Relaxed structures from a DFT study of the aqueous cleavage of the Si-C bond of Si(CH2SiH3)2F-CH2SiH3 (a cluster model of SiC or SiCO) by water; 3 further explicit waters

They can include metastable forms and fragments. Learned potentials proposed many of the starting structures.

The reactants' complex (3 C, 1 F, 23 H, 4 O and 4 Si atoms, singlet), relaxed in B3LYP-D4 in a continuum of water:
35
pbc="F F F"
F -0.187 1.369 -1.165
Si -0.713 -0.169 -0.85
C 0.44 -1.292 -1.775
Si 0.472 -1.168 -3.643
C -2.46 -0.254 -1.47
Si -3.348 -1.89 -1.252
C -0.59 -0.393 0.988
Si -1.558 0.77 2.089
O 2.389 2.078 -0.118
O 1.807 2.991 2.423
O 3.183 -0.325 0.953
O 2.213 0.457 3.404
H 1.463 -1.116 -1.399
H 0.18 -2.332 -1.506
H -0.854 -1.515 -4.219
H 0.817 0.21 -4.079
H 1.48 -2.098 -4.216
H -3.057 0.522 -0.957
H -2.469 -0.007 -2.546
H -2.615 -2.983 -1.942
H -4.721 -1.822 -1.817
H -3.454 -2.243 0.187
H -0.917 -1.425 1.214
H 0.474 -0.334 1.272
H -3.015 0.679 1.804
H -1.349 0.438 3.522
H -1.137 2.179 1.877
H 2.151 2.48 0.754
H 1.536 1.946 -0.567
H 0.862 3.196 2.495
H 1.912 2.112 2.866
H 2.647 -1.038 0.575
H 2.898 0.494 0.472
H 2.595 0.086 2.569
H 2.926 0.399 4.057

The products' complex (3 C, 1 F, 23 H, 4 O and 4 Si atoms, singlet), relaxed in B3LYP-D4 in a continuum of water:
35
pbc="F F F"
F -2.787 -1.377 -1.676
Si -1.289 -0.901 -1.217
C -1.163 0.898 -1.635
Si -1.324 1.398 -3.434
C -0.084 -1.995 -2.089
Si 1.746 -1.657 -1.846
C 1.725 1.033 1.385
Si 1.152 2.792 1.133
O 0.547 -2.469 2.087
O -0.217 -0.686 4.043
O -1.179 -1.171 0.394
O -1.955 0.489 2.294
H -1.927 1.444 -1.053
H -0.18 1.253 -1.28
H -1.169 2.868 -3.582
H -2.652 1.014 -3.977
H -0.278 0.736 -4.256
H -0.292 -1.932 -3.172
H -0.28 -3.04 -1.788
H 2.552 -2.525 -2.743
H 2.068 -0.241 -2.16
H 2.158 -1.927 -0.446
H 1.054 0.333 0.867
H 1.725 0.775 2.456
H 1.985 3.749 1.91
H 1.222 3.185 -0.299
H -0.26 2.961 1.576
H 1.454 -2.323 1.777
H -0.023 -2.071 1.387
H 0.116 -1.372 3.412
H -0.654 -1.184 4.751
H 2.744 0.894 0.992
H -1.517 -0.499 1.057
H -1.664 1.4 2.131
H -1.352 0.145 3.003

An intermediate (3 C, 1 F, 23 H, 4 O and 4 Si atoms, singlet), relaxed in B3LYP-D4 in a continuum of water:
35
pbc="F F F"
F 0.743 0.705 -0.939
Si 0.181 -0.815 -0.107
C -1.128 -1.058 -1.442
Si -2.734 -0.151 -1.146
C 1.925 -1.5 -0.343
Si 3.26 -0.632 0.634
C -0.478 -2.149 1.15
Si 0.396 -2.511 2.752
O -1.162 4.003 -1.198
O -0.117 2.976 1.061
O -0.202 0.464 1.157
O -0.063 2.223 -2.949
H -1.377 -2.13 -1.511
H -0.742 -0.738 -2.424
H -3.713 -0.413 -2.237
H -2.539 1.32 -1.074
H -3.37 -0.58 0.128
H 2.207 -1.399 -1.405
H 1.949 -2.571 -0.088
H 3.639 0.661 0.007
H 4.494 -1.461 0.724
H 2.837 -0.336 2.029
H -0.483 -3.096 0.58
H -1.537 -1.94 1.392
H 1.8 -2.957 2.543
H 0.442 -1.313 3.639
H -0.281 -3.588 3.532
H -2.123 3.879 -1.18
H -0.837 3.384 -1.901
H 0.794 3.305 1.109
H -0.501 3.368 0.227
H -0.138 1.501 1.056
H -0.661 0.229 1.978
H 0.222 1.581 -2.256
H -0.701 1.74 -3.496

An intermediate (3 C, 1 F, 23 H, 4 O and 4 Si atoms, singlet), relaxed in B3LYP-D4 in a continuum of water:
35
pbc="F F F"
F -0.381 0.168 1.533
Si -0.333 0.542 -0.337
C -2.161 0.055 -0.35
Si -2.451 -1.782 -0.464
C 0.223 2.285 0.148
Si 2.07 2.462 0.332
C -0.105 0.699 -2.283
Si -0.929 2.093 -3.192
O 1.369 -0.309 3.36
O 1.886 -2.059 1.544
O 0.852 -0.743 -0.288
O 0.297 -4.098 1.913
H -2.667 0.41 0.562
H -2.669 0.512 -1.215
H -3.902 -2.108 -0.561
H -1.928 -2.507 0.726
H -1.795 -2.371 -1.663
H -0.234 2.592 1.102
H -0.086 3.015 -0.619
H 2.461 3.872 0.62
H 2.6 1.629 1.444
H 2.786 2.059 -0.909
H 0.972 0.775 -2.527
H -0.455 -0.244 -2.744
H -0.199 3.38 -3.01
H -1.001 1.86 -4.665
H -2.331 2.334 -2.745
H 2.036 0.395 3.387
H 0.675 0.01 2.717
H 1.289 -2.86 1.718
H 1.802 -1.44 2.351
H 1.438 -1.508 0.75
H 1.239 -0.945 -1.151
H -0.597 -3.798 1.675
H 0.229 -4.374 2.841
